Relaxed structures: amorphous Co65Y15Si14B6

A learned potential made each cell by melting and quenching, and DFT then relaxed it at 0 K.

A cell of the glass, with its volume free (6 B, 65 Co, 14 Si and 15 Y atoms), relaxed in r2SCAN:
100
Lattice="11.0432 0 0 0 11.0432 0 0 0 11.0432" pbc="T T T"
Co 0.314 3.191 0.086
Si 5.643 6.112 0.085
Co 7.173 0.352 0.255
Co 3.403 0.094 0.477
Co 7.827 5.26 0.59
Co 10.373 8.624 0.557
Co 7.509 2.82 0.754
Co 5.272 10.08 0.762
Co 1.366 10.007 0.855
Y 3.076 3.007 1.085
Si 3.27 8.753 1.139
Co 1.227 7.289 1.191
Co 9.034 10.35 1.263
Co 5.652 4.084 1.382
Co 9.627 3.857 1.507
Co 10.889 0.943 1.56
Si 0.83 5.064 1.638
Co 5.709 7.882 1.671
Co 8.486 1.329 2.307
Co 6.988 9.877 2.282
Y 9.337 7.005 2.544
Y 5.635 1.34 2.642
Co 0.653 2.801 2.56
Co 6.622 5.986 2.602
Y 3.728 6.133 2.562
Si 10.931 9.749 2.571
Co 7.656 3.815 2.908
Co 1.949 8.632 3.026
Y 2.208 0.343 3.189
Co 4.577 9.299 3.187
Si 1.031 6.64 3.559
Si 9.645 2.768 3.706
Co 10.561 4.798 3.714
Co 8.834 9.861 3.675
Co 1.863 4.515 3.774
Co 6.994 8.133 3.853
Co 3.53 2.889 4.019
Co 10.349 0.593 4.122
Si 5.547 4.079 4.052
B 3.001 9.16 4.556
Co 6.51 10.42 4.648
Co 5.458 6.62 4.653
Co 0.767 2.352 4.852
Co 2.73 7.24 5.1
B 8.593 8.322 5.053
Y 0.358 9.065 5.282
Co 3.956 10.787 5.262
Co 3.832 5.249 5.376
Y 7.874 5.598 5.358
B 2.812 1.566 5.453
Si 4.943 8.667 5.513
Co 4.878 1.746 5.571
Y 7.614 1.883 5.582
Co 9.735 3.493 5.903
Si 2.358 3.644 5.855
Co 8.661 10.257 5.909
Y 0.245 5.613 6.166
Co 10.346 0.992 6.458
Co 7.004 8.431 6.472
Co 1.639 0.417 6.593
Co 5.166 3.778 6.653
Co 3.002 9.116 6.651
Co 9.237 8.129 6.942
Co 6.006 10.687 6.871
Co 0.771 2.827 7.29
Co 3.249 2.304 7.381
Si 2.379 7.074 7.413
Co 3.801 0.036 7.67
B 0.019 7.926 7.673
Co 10.604 9.997 7.666
Co 7.235 3.732 7.765
Co 2.646 4.776 7.795
Y 5.244 6.337 7.841
Co 5.618 1.724 8.053
Si 9.428 2.739 8.057
Co 4.982 9.012 8.186
B 1.98 1.151 8.42
Y 8.767 5.929 8.624
Y 8.222 10.772 8.577
Co 0.023 1.118 8.788
Co 0.665 6.482 8.764
Si 4.309 3.599 9.019
Co 0.095 4.285 8.977
Y 2.008 9.394 9.274
Co 1.948 3.012 9.42
Co 10.174 8.342 9.356
Co 7.486 2.14 9.456
Si 5.335 10.794 9.592
Co 3.574 1.35 9.694
Co 6.364 4.223 9.973
Co 9.116 3.741 10.188
Y 2.71 5.974 10.333
Co 10.527 10.536 10.326
Co 4.808 8.184 10.351
B 0.428 7.345 10.474
Si 1.317 1.026 10.743
Co 5.508 2.025 10.751
Y 7.56 8.346 10.769
Co 9.325 1.478 10.93
Co 10.371 5.758 10.987

A cell of the glass, with its volume free (6 B, 65 Co, 14 Si and 15 Y atoms), relaxed in r2SCAN:
100
Lattice="11.0188 0 0 0 11.0188 0 0 0 11.0188" pbc="T T T"
Y 10.713 2.083 0.04
Co 4.711 1.241 0.169
Co 2.457 2.337 0.467
Co 6.584 5.916 0.678
Co 8.303 3.577 0.784
B 4.34 8.537 0.806
Y 4.353 4.18 0.957
Co 7.915 9.977 0.981
Y 2.071 10.657 1.027
B 6.67 0.729 1.078
Co 9.009 5.735 1.195
Co 5.3 10.183 1.295
Co 9.796 8.352 1.405
Co 1.059 7.925 1.489
Co 10.207 10.674 1.606
Co 3.638 6.803 1.844
Y 0.918 4.929 1.87
Co 8.694 1.317 2.055
Co 6.636 2.517 2.086
Y 6.47 7.991 2.522
Y 4.196 1.187 2.769
Co 3.666 9.027 2.827
Co 7.375 4.822 2.867
Co 9.435 3.587 2.959
Co 6.967 0.075 3.157
Si 8.809 9.643 3.228
Y 0.779 1.761 3.276
Co 5.207 5.579 3.263
Si 1.955 7.371 3.448
Co 0.285 9.644 3.353
B 5.735 3.601 3.504
Y 9.906 6.958 3.807
Co 9.596 0.586 4.181
Si 2.411 10.429 4.258
Co 7.972 2.298 4.429
Co 5.733 1.917 4.585
Y 3.243 3.964 4.592
Si 0.114 4.349 4.583
Si 6.948 6.304 4.928
Co 8.686 4.694 5.004
Co 7.586 8.691 5.025
Co 1.283 6.175 5.202
Y 4.119 7.033 5.324
Co 3.014 1.315 5.375
Co 1.38 8.666 5.37
Co 9.847 9.42 5.395
Co 7.792 10.938 5.428
Co 0.591 0.082 5.504
Co 10.119 2.564 5.48
Co 6.282 4.101 5.45
Y 5.135 10.311 5.508
Co 8.7 6.928 6.296
Si 1.11 2.125 6.398
Si 4.738 2.252 6.573
Co 10.427 4.973 6.75
Si 10.916 7.238 6.742
Co 6.941 1.553 6.752
Co 8.386 3.373 6.846
Co 6.406 7.902 6.756
Si 1.952 5.049 6.972
Co 4.716 4.586 7.134
Co 0.189 9.407 7.246
Co 2.827 3.041 7.397
Co 7.18 5.436 7.423
Co 8.776 8.94 7.513
Y 9.676 0.721 7.704
Y 2.533 10.883 7.698
Co 6.958 10.438 7.759
Si 5.072 6.629 8.13
Y 2.455 7.781 8.203
Co 6.361 3.226 8.251
B 9.045 4.688 8.269
Si 10.835 3.379 8.365
Co 5.179 9.034 8.396
Co 5.075 0.973 8.579
Co 9.517 6.623 8.626
Co 0.667 5.757 8.786
Si 7.334 7.388 8.768
B 7.178 1.361 8.889
Co 3.267 5.199 8.89
Co 1.628 1.957 9.078
Co 8.593 2.883 9.261
Co 4.02 2.962 9.433
Co 5.567 4.949 9.594
Si 8.106 9.638 9.656
Co 7.793 5.161 9.86
Y 10.866 9.272 9.943
B 3.195 1.035 9.979
Co 1.574 4.033 10.083
Co 10.028 4.675 10.249
Co 4.024 10.022 10.153
Co 6.323 10.87 10.175
Co 4.534 6.909 10.475
Co 6.529 2.506 10.555
Co 8.385 0.869 10.652
Si 2.253 6.191 10.732
Co 6.184 8.479 10.714
Co 8.358 7.516 10.812
Co 10.847 6.711 10.919
Co 2.57 8.41 10.862

A cell of the glass, with its volume free (6 B, 65 Co, 14 Si and 15 Y atoms), relaxed in r2SCAN:
100
Lattice="11.0454 0 0 0 11.0454 0 0 0 11.0454" pbc="T T T"
Si 9.992 4.108 0.154
Si 0.904 5.906 0.282
Co 4.311 9.016 0.279
B 2.156 2.658 0.397
Co 8.806 2.179 0.483
Co 3.002 6.895 0.471
Y 7.189 8.061 0.477
Co 10.281 0.322 0.617
Y 4.732 2.644 0.842
Co 8.741 5.837 0.897
Y 1.317 9.136 1.045
Co 3.195 0.241 1.203
Co 5.69 10.901 1.227
Co 7.97 10.927 1.178
Co 0.219 2.597 1.343
Co 2.208 4.36 1.33
Co 4.363 5.213 1.502
Si 6.599 5.437 1.749
Si 10.321 6.935 2.04
Si 7.14 1.794 2.149
Co 8.45 3.874 2.145
Co 4.996 7.417 2.058
Co 10.935 4.83 2.299
Co 2.32 2.07 2.445
Co 0.631 0.516 2.479
Si 4.068 9.469 2.62
Co 9.464 1.293 2.659
Y 9.495 9.517 2.909
Co 6.433 9.57 2.952
B 1.451 3.852 3.142
Co 6.165 3.624 3.236
Y 2.443 6.5 3.298
Co 3.559 3.814 3.393
Co 2.338 10.565 3.689
Co 10.653 2.852 3.767
Co 5.274 5.714 3.82
Y 4.846 0.963 3.875
Y 7.747 7.066 3.863
Co 7.723 0.28 4
Co 8.189 2.687 4.221
Co 9.426 4.86 4.162
Co 10.728 6.91 4.242
Si 0.947 8.83 4.249
Co 5.149 8.021 4.334
Co 10.937 11.004 4.605
Co 0.656 4.795 4.921
Co 7.191 4.558 5.192
Y 1.729 2.086 5.32
Si 4.846 3.715 5.333
Co 3.334 8.993 5.264
Co 6.519 9.707 5.32
Si 9.723 1.527 5.664
Co 2.793 4.667 5.948
Co 4.364 6.251 5.871
Co 10.381 8.672 5.959
Si 1.616 10.343 6.016
Co 8.674 10.513 5.976
Co 9.278 6.349 6.136
Co 9.781 3.784 6.171
Co 6.648 6.662 6.333
Y 7.028 1.938 6.731
Y 1.653 7.106 6.652
Si 5.065 8.346 6.786
Si 8.199 8.366 6.792
Co 10.706 10.829 7.138
Co 0.978 4.031 7.24
Co 3.512 2.916 7.409
Co 5.602 4.346 7.429
Si 7.942 4.788 7.366
Y 4.036 10.97 7.459
Co 6.734 10.08 7.608
Co 1.529 9.337 8.045
Co 1.538 0.824 8.143
Co 5.346 6.493 8.373
Co 10.033 8.535 8.374
B 1.753 2.802 8.508
Co 7.77 6.908 8.548
Co 8.792 10.726 8.485
B 6.21 0.554 8.802
Y 10.101 2.187 8.8
Y 10.337 5.663 8.751
Co 5.23 2.377 8.941
B 7.819 8.88 8.953
Co 5.534 8.647 9.168
Y 3.155 4.955 9.341
Si 3.31 8.086 9.349
Co 0.11 10.356 9.535
Co 3.042 1.838 9.717
Co 1.098 7.683 9.727
Co 2.627 10.325 9.893
Y 7.081 4.426 10.06
Co 7 10.319 10.073
Co 4.74 0.179 10.21
Co 1.002 3.632 10.194
B 8.665 0.491 10.34
Co 6.885 1.573 10.451
Co 9.265 9.534 10.556
Co 5.096 6.586 10.69
Co 1.29 0.921 10.915
Co 10.1 7.514 10.86

A cell of the glass, with its volume free (6 B, 65 Co, 14 Si and 15 Y atoms), relaxed in r2SCAN:
100
Lattice="10.9889 0 0 0 10.9889 0 0 0 10.9889" pbc="T T T"
Co 4.044 2.038 0.206
Co 9.075 9.845 0.282
Co 0.486 10.634 0.512
Co 5.417 0.177 0.801
Co 2.942 10.944 0.847
Y 6.863 2.926 0.851
Co 8.089 5.77 0.889
Y 6.176 8.277 0.943
Co 7.769 0.281 1.421
Co 10.691 6.001 1.352
Si 9.149 7.762 1.394
Si 9.71 2.042 1.498
Co 2.595 5.815 1.487
B 4.626 6.111 1.491
Y 1.383 3.311 1.673
Co 4.497 4.042 1.664
B 6.281 5.444 1.723
B 9.315 4.458 1.778
Y 1.565 8.355 1.886
Co 4.191 9.78 2.291
Co 10.217 10.438 2.428
Co 3.852 1.457 2.612
Co 1.589 0.139 2.714
Co 4.267 7.551 2.88
Co 8.031 9.434 2.929
Co 6.121 0.174 3.045
Co 7.549 4.328 2.956
B 3.659 5.687 3.031
Co 8.1 1.875 3.206
Co 7.039 6.778 3.155
Co 9.301 6.046 3.281
Co 5.617 2.867 3.422
Co 10.959 1.539 3.548
Co 9.845 3.61 3.469
Co 10.124 8.144 3.498
Co 3.25 3.905 3.734
Co 5.406 5.238 3.664
B 2.179 1.806 3.875
Si 5.972 8.762 3.869
Y 1.296 5.966 4.164
Co 0.719 9.567 4.38
Co 1.052 3.148 4.897
Y 3.776 10.301 4.885
Y 9.245 10.981 5.027
B 4.793 3.882 5.102
Co 3.514 2.204 5.285
Co 10.027 5.201 5.341
Co 1.539 0.502 5.382
Y 6.235 1.523 5.524
Y 8.252 7.722 5.512
Si 9.842 2.933 5.662
Y 7.391 4.539 5.766
Co 10.933 7.779 5.811
Y 4.642 6.848 5.917
Co 6.488 9.799 5.854
Si 2.72 4.189 6.114
Co 2.152 8.481 6.148
Si 0.244 9.877 6.815
Co 8.481 1.856 7.053
Co 4.837 3.911 7.058
Co 0.501 4.453 7.093
Co 2.105 6.292 7.17
Si 10.098 6.27 7.415
Y 0.559 1.616 7.499
Co 4.942 9.575 7.709
Co 9.011 10.502 7.669
Co 6.731 0.211 7.821
Y 3.91 1.416 7.881
Co 2.424 10.039 7.852
Si 7.254 8.82 7.988
Si 6.663 2.725 8.097
Co 9.261 4.126 8.07
Co 7.847 6.52 8.1
Co 0.859 8.098 8.216
Co 9.602 8.371 8.218
Si 5.967 5.458 8.262
Co 2.469 4.152 8.415
Si 3.328 7.978 8.48
Co 3.925 5.837 8.902
Co 5.626 7.707 9.11
Co 0.011 10.313 9.186
Si 0.184 3.67 9.355
Co 5.137 3.584 9.577
Y 8.811 1.411 9.722
Co 2.091 0.39 9.796
Co 5.877 1.237 9.811
Si 7.79 4.823 9.777
Co 9.675 6.182 9.823
Co 2.249 2.624 9.948
Co 4.318 9.975 9.992
Co 6.926 10.094 9.998
Y 1.333 6.18 10.067
Co 8.14 7.957 10.098
Co 2.035 9.052 10.174
Co 10.631 8.32 10.476
Co 0.239 1.764 10.642
Co 5.755 5.62 10.741
Si 3.463 4.547 10.765
Co 9.617 3.931 10.908
Co 3.727 7.409 10.883
